Relaxed surfaces of La4N2F (R-3m)

Miller indices refer to the conventional cell with roughly a = 3.6 Å, c = 36.3 Å. A slab's termination, or an adsorbate's site, needn't be the most stable one. Unless it was free, the lattice is the bulk crystal's, which may come from another functional.

A (0001) slab (1 F, 4 La and 2 N atoms), relaxed in RPBE:
7
Lattice="3.6323 0 0 -1.8162 3.1457 0 0 0 24.8289" pbc="T T F"
La 0 0 7.678
N 1.816 1.049 9.144
La 0 2.097 10.519
F 0 0 12.414
La 1.816 1.049 14.31
N 0 2.097 15.685
La 0 0 17.151

A (0001) slab with N added as an adsorbate (3 F, 12 La and 7 N atoms), relaxed in RPBE with the first 12 atoms held:
22
Lattice="0 6.2914 0 -5.4485 3.1457 0 0 0 24.8289" pbc="T T F"
La 0 0 6.428
La -1.816 3.146 6.428
La -3.632 6.291 6.428
N -1.816 1.049 7.894
N -3.632 4.194 7.894
N 0 4.194 7.894
La -3.632 2.097 9.269
La 0 2.097 9.269
La -1.816 5.243 9.269
F 0 0 11.164
F -1.816 3.146 11.164
F -3.632 6.291 11.164
La 0 4.194 12.953
La -1.816 1.049 13.064
La -3.632 4.194 13.064
N 0 2.177 14.382
N -1.747 5.203 14.382
N -3.702 8.348 14.382
La -1.751 3.183 16.003
La 0 6.216 16.003
La -3.697 6.329 16.003
N 0 4.194 17.027

A (0001) slab with N added as an adsorbate (3 F, 12 La and 7 N atoms), relaxed in RPBE with the first 12 atoms held:
22
Lattice="0 6.2914 0 -5.4485 3.1457 0 0 0 24.8289" pbc="T T F"
La 0 0 6.428
La -1.816 3.146 6.428
La -3.632 6.291 6.428
N -1.816 1.049 7.894
N -3.632 4.194 7.894
N 0 4.194 7.894
La -3.632 2.097 9.269
La 0 2.097 9.269
La -1.816 5.243 9.269
F 0 0 11.164
F -1.816 3.146 11.164
F -3.632 6.291 11.164
La -1.816 1.077 13.067
La -3.657 4.18 13.068
La -5.423 7.326 13.067
N -1.816 5.243 14.2
N -3.632 2.097 14.354
N 0 2.097 14.354
La -1.815 3.229 16.064
La -3.56 6.251 16.064
La -0.071 6.25 16.065
N -1.816 5.243 17.12
